Relaxed crystal structures

CeCo2AsN (Cmcm), relaxed in r2SCAN:
{"group": "Cmcm", "cell": {"a": 3.671, "b": 11.01, "c": 6.795}, "sites": [["Ce", "4c", 0, 0.4562, 0.25], ["Co", "8f", 0, 0.1643, 0.0515], ["As", "4c", 0, 0.7293, 0.25], ["N", "4a", 0, 0, 0]]}

Co4As3P9 (R3), relaxed in r2SCAN:
{"group": "R3", "cell": {"a": 11.079, "c": 6.749}, "sites": [["Co", "3a", 0, 0, 0.505], ["Co", "9b", 0.337, 0.1715, 0.1565], ["As", "9b", 0.1647, 0.9804, 0.3215], ["P", "9b", 0.9347, 0.2092, 0.8614], ["P", "9b", 0.065, 0.7803, 0.1225], ["P", "9b", 0.837, 0.0192, 0.6657]]}

CoN (F-43m), relaxed in r2SCAN:
{"group": "F-43m", "cell": {"a": 4.252}, "sites": [["Co", "4a", 0, 0, 0], ["N", "4c", 0.25, 0.25, 0.25]]}

CoAsP2 (Immm), relaxed in r2SCAN:
{"group": "Immm", "cell": {"a": 8.002, "b": 7.765, "c": 7.843}, "sites": [["Co", "8k", 0.25, 0.25, 0.25], ["As", "8l", 0, 0.3399, 0.1522], ["P", "8m", 0.1435, 0, 0.3485], ["P", "8n", 0.3486, 0.146, 0]]}

Co2AsP5 (C2/m), relaxed in r2SCAN:
{"group": "I2/m", "cell": {"a": 7.765, "b": 7.845, "c": 7.73, "beta": 90.37}, "sites": [["Co", "4f", 0.25, 0.25, 0.75], ["Co", "4e", 0.25, 0.25, 0.25], ["As", "4i", 0.1438, 0, 0.3463], ["P", "4i", 0.8455, 0, 0.341], ["P", "8j", 0.3481, 0.1444, 0.0003], ["P", "8j", 0.0002, 0.3484, 0.1457]]}
